Relaxed structures: Pnma PdGe(101) on Im-3m W(100)

2 cells of PdGe(101) on 6 of W(100), with [010] along [02-1]; the film is strained by +4.1% and −4.3% in the plane and +0.4% along its normal. The learned potential PET-MAD placed the film on the substrate, for up to three pairs of terminations. DFT then relaxed up to 6 Å on each side of the interface, with the rest of the substrate held and the rest of the film rigid, and the same atoms of each slab alone.

The interface (24 Ge, 24 Pd and 48 W atoms), relaxed in r2SCAN+rVV10:
96
Lattice="3.1589 6.3177 0 -6.3177 6.3177 0 0 0 38.4" pbc="T T F"
W -1.573 1.579 7.199
W -4.732 4.738 7.199
W -1.573 4.738 7.199
W 1.586 4.738 7.199
W -4.732 7.897 7.199
W -1.573 7.897 7.199
W -3.156 3.159 8.594
W 0.002 3.159 8.594
W -6.315 6.318 8.594
W -3.156 6.318 8.594
W 0.002 6.318 8.594
W -3.156 9.477 8.594
W -1.579 1.58 10.244
W -4.738 4.738 10.244
W -1.579 4.738 10.244
W 1.58 4.738 10.244
W -4.738 7.897 10.244
W -1.579 7.897 10.244
W 0 0 11.788
W -3.159 3.159 11.788
W 0 3.159 11.788
W -3.159 6.318 11.788
W 0 6.318 11.788
W -3.159 9.477 11.788
W -1.58 1.58 13.39
W -4.736 4.741 13.394
W -1.581 4.741 13.386
W 1.583 4.739 13.387
W -4.738 7.896 13.39
W -1.576 7.899 13.392
W -3.161 3.16 14.936
W -0.004 3.152 14.927
W -6.315 6.314 14.936
W 0 6.314 14.939
W -3.153 9.468 14.941
W -3.16 6.322 14.956
W -4.735 4.743 16.548
W -1.585 4.749 16.523
W 1.582 4.708 16.521
W 1.571 7.899 16.527
W -4.738 7.9 16.553
W -1.57 7.899 16.558
W -3.15 3.212 18.033
W -0.032 3.17 18.027
W 3.118 6.282 18.007
W -3.175 6.335 18.128
W 0.066 6.254 18.056
W -3.115 9.46 18.08
Ge -1.647 4.692 19.481
Ge -5.05 7.788 19.477
Ge -1.257 7.866 19.473
Ge 1.753 4.812 19.561
Pd 1.402 7.877 19.989
Pd -4.822 4.924 20.059
Pd -3.146 8.425 20.748
Pd 0.107 3.477 20.859
Pd -2.424 4.162 21.899
Pd -5.506 7.286 21.978
Pd -3.912 10.808 22.022
Pd -0.731 7.548 22.056
Ge -3.156 6.471 22.229
Ge -1.649 9.892 22.206
Ge -1.507 1.876 22.566
Ge -0.068 5.188 22.721
Ge 1.278 2.879 23.65
Ge 2.889 6.065 23.818
Ge -3.375 4.565 24.393
Ge -1.765 7.761 24.412
Pd -1.06 3.662 24.542
Pd -4.198 6.921 24.598
Pd 0.541 6.885 24.594
Pd -2.71 10.034 24.602
Pd 1.244 2.796 26.239
Pd -1.934 5.968 26.216
Pd 2.823 5.955 26.239
Pd -0.354 9.127 26.216
Ge -1.198 1.938 26.426
Ge 0.381 5.097 26.426
Ge -4.298 6.794 27.077
Ge -2.719 9.953 27.077
Ge -3.042 4.544 28.022
Ge -1.462 7.703 28.022
Ge 0.213 3.089 28.7
Ge 1.793 6.248 28.7
Pd -0.711 5.407 28.781
Pd 0.869 8.566 28.781
Pd -3.791 8.49 28.854
Pd -2.211 11.648 28.854
Pd -0.006 1.293 30.338
Pd 1.573 4.452 30.338
Pd -3.058 4.448 30.467
Pd -1.478 7.607 30.467
Ge -3.955 6.771 30.761
Ge -2.376 9.93 30.761
Ge -0.695 5.204 31.26
Ge 0.885 8.363 31.26

The strained slab of Pnma PdGe(101) alone (24 Ge and 24 Pd atoms), relaxed in r2SCAN+rVV10:
48
Lattice="3.1589 6.3177 0 -6.3177 6.3177 0 0 0 25.6" pbc="T T F"
Ge -2.396 4.587 6.983
Ge -0.444 7.736 7.022
Ge 1.186 2.983 7.462
Ge 2.386 6.19 7.464
Pd -1.274 2.385 7.661
Pd -0.023 5.143 7.739
Pd -4.696 5.21 7.832
Pd -2.848 8.441 7.828
Pd -5.567 7.49 9.314
Pd -3.89 10.716 9.335
Ge -3.273 6.613 9.43
Pd -2.311 4.332 9.5
Pd -0.795 7.344 9.473
Ge -1.586 9.75 9.536
Ge -1.577 1.994 10.102
Ge 0.087 5.119 10.21
Ge 1.3 2.893 11.103
Ge 2.875 6.071 11.145
Ge -3.384 4.612 11.809
Ge -1.81 7.758 11.811
Pd -1.063 3.695 12.011
Pd -4.247 6.929 11.972
Pd 0.54 6.91 12.005
Pd -2.668 10.07 11.977
Pd 1.22 2.81 13.624
Pd -1.958 5.983 13.601
Pd 2.799 5.969 13.624
Pd -0.378 9.142 13.601
Ge -1.222 1.953 13.811
Ge 0.357 5.112 13.811
Ge -4.322 6.808 14.462
Ge -2.743 9.967 14.462
Ge -3.066 4.558 15.407
Ge -1.486 7.717 15.407
Ge 0.189 3.103 16.085
Ge 1.768 6.262 16.085
Pd -0.735 5.422 16.166
Pd -3.815 8.504 16.239
Pd 0.844 8.581 16.166
Pd -2.236 11.663 16.239
Pd -0.03 1.308 17.723
Pd 1.549 4.467 17.723
Pd -3.082 4.463 17.852
Pd -1.502 7.622 17.852
Ge -3.979 6.785 18.146
Ge -2.4 9.944 18.146
Ge -0.719 5.219 18.645
Ge 0.861 8.378 18.645

The interface (24 Ge, 24 Pd and 48 W atoms), relaxed in r2SCAN+rVV10:
96
Lattice="3.1589 6.3177 0 -6.3177 6.3177 0 0 0 38.4" pbc="T T F"
W -1.573 1.579 7.288
W -4.732 4.738 7.288
W -1.573 4.738 7.288
W 1.586 4.738 7.288
W -4.732 7.897 7.288
W -1.573 7.897 7.288
W -3.156 3.159 8.683
W 0.002 3.159 8.683
W -6.315 6.318 8.683
W -3.156 6.318 8.683
W 0.002 6.318 8.683
W -3.156 9.477 8.683
W -1.579 1.58 10.334
W -4.738 4.738 10.334
W -1.579 4.738 10.334
W 1.58 4.738 10.334
W -4.738 7.897 10.334
W -1.579 7.897 10.334
W 0 0 11.878
W -3.159 3.159 11.878
W 0 3.159 11.878
W -3.159 6.318 11.878
W 0 6.318 11.878
W -3.159 9.477 11.878
W -1.579 1.584 13.474
W -4.738 4.739 13.476
W -1.58 4.744 13.468
W 1.586 4.738 13.473
W -4.74 7.899 13.472
W -1.577 7.899 13.477
W -3.152 3.168 15.014
W -0.003 3.178 15.046
W -6.315 6.32 15.015
W -3.157 6.331 15.039
W 0.019 6.317 15.042
W -3.145 9.461 15.056
W -1.569 1.586 16.636
W 1.626 4.727 16.626
W -1.581 4.777 16.603
W -4.774 7.901 16.614
W -1.531 7.9 16.644
W -1.593 11.069 16.637
W -0.035 0.066 18.129
W -3.08 3.186 18.082
W -0.07 3.385 18.239
W 0.122 6.085 18.211
W -3.176 6.472 18.167
W -3.188 9.224 18.206
Ge -1.619 10.944 19.473
Pd 2.162 4.688 20.048
Pd -0.92 7.892 20.007
Pd 0.838 1.822 20.154
Pd -2.223 4.948 20.19
Ge -1.665 2.472 20.308
Ge -3.227 7.333 20.582
Ge 0.034 5.689 20.917
Ge 2.737 6.585 21.725
Ge 1.314 3.439 21.99
Ge -3.391 5.12 22.459
Ge -1.832 8.441 22.468
Pd 0.541 7.62 22.586
Pd -1.101 4.218 22.722
Pd -2.676 10.745 22.716
Pd -4.45 7.351 22.765
Pd 2.683 6.548 24.346
Pd -2.031 6.646 24.275
Pd -0.443 9.734 24.321
Pd 1.159 3.435 24.403
Ge 0.256 5.765 24.434
Ge -1.291 2.539 24.561
Ge -4.365 7.455 25.192
Ge -2.786 10.614 25.192
Ge -3.131 5.166 26.123
Ge -1.552 8.325 26.123
Ge 0.11 3.723 26.781
Ge 1.689 6.882 26.781
Pd -2.35 2.869 26.935
Pd -0.771 6.027 26.935
Pd -5.474 6.014 26.974
Pd -3.894 9.173 26.974
Pd -0.039 1.971 28.569
Pd -3.203 5.106 28.576
Pd 1.54 5.129 28.569
Pd -1.624 8.265 28.576
Ge -4.003 7.406 28.838
Ge -2.423 10.565 28.838
Ge -2.327 2.791 29.433
Ge -0.747 5.95 29.433
Ge 0.491 3.706 30.551
Ge 2.07 6.865 30.551
Pd -1.842 4.522 31.049
Pd -0.263 7.681 31.049
Pd -5.004 7.658 31.051
Pd -3.425 10.817 31.051
Ge -4.187 5.293 31.187
Ge -2.608 8.452 31.187

The strained slab of Pnma PdGe(101) alone (24 Ge and 24 Pd atoms), relaxed in r2SCAN+rVV10:
48
Lattice="3.1589 6.3177 0 -6.3177 6.3177 0 0 0 25.6" pbc="T T F"
Ge -1.683 10.495 7.339
Pd 0.836 1.799 7.442
Pd -2.442 4.87 7.418
Pd 2.34 5.012 7.415
Ge -3.155 7.269 7.422
Pd -0.78 8.195 7.42
Ge -0.015 5.811 7.938
Ge -1.507 2.6 7.97
Ge 1.268 3.572 9.046
Ge -0.298 0.392 9.066
Ge -3.354 5.269 9.678
Ge -1.752 8.445 9.675
Pd -1.006 4.426 9.932
Pd 0.555 7.521 9.938
Pd -4.142 7.593 9.93
Pd -2.594 10.741 9.93
Pd -3.475 3.497 11.535
Pd -1.896 6.669 11.536
Pd -0.268 0.331 11.571
Pd 1.303 3.474 11.563
Ge -1.161 2.631 11.714
Ge 0.424 5.778 11.74
Ge -4.232 7.513 12.391
Ge -2.653 10.672 12.391
Ge -2.998 5.225 13.322
Ge -1.419 8.383 13.322
Ge 0.243 3.781 13.981
Ge 1.822 6.94 13.981
Pd -2.218 2.927 14.134
Pd -0.638 6.086 14.134
Pd -5.341 6.072 14.173
Pd -3.761 9.231 14.173
Pd 0.094 2.029 15.768
Pd -3.071 5.164 15.775
Pd 1.673 5.188 15.768
Pd -1.491 8.323 15.775
Ge -3.87 7.464 16.038
Ge -2.291 10.623 16.038
Ge -2.194 2.849 16.632
Ge -0.615 6.008 16.632
Ge 0.623 3.764 17.75
Ge 2.203 6.923 17.75
Pd -1.709 4.581 18.248
Pd -4.871 7.716 18.25
Pd -0.13 7.74 18.248
Pd -3.292 10.875 18.25
Ge -4.054 5.352 18.386
Ge -2.475 8.51 18.386
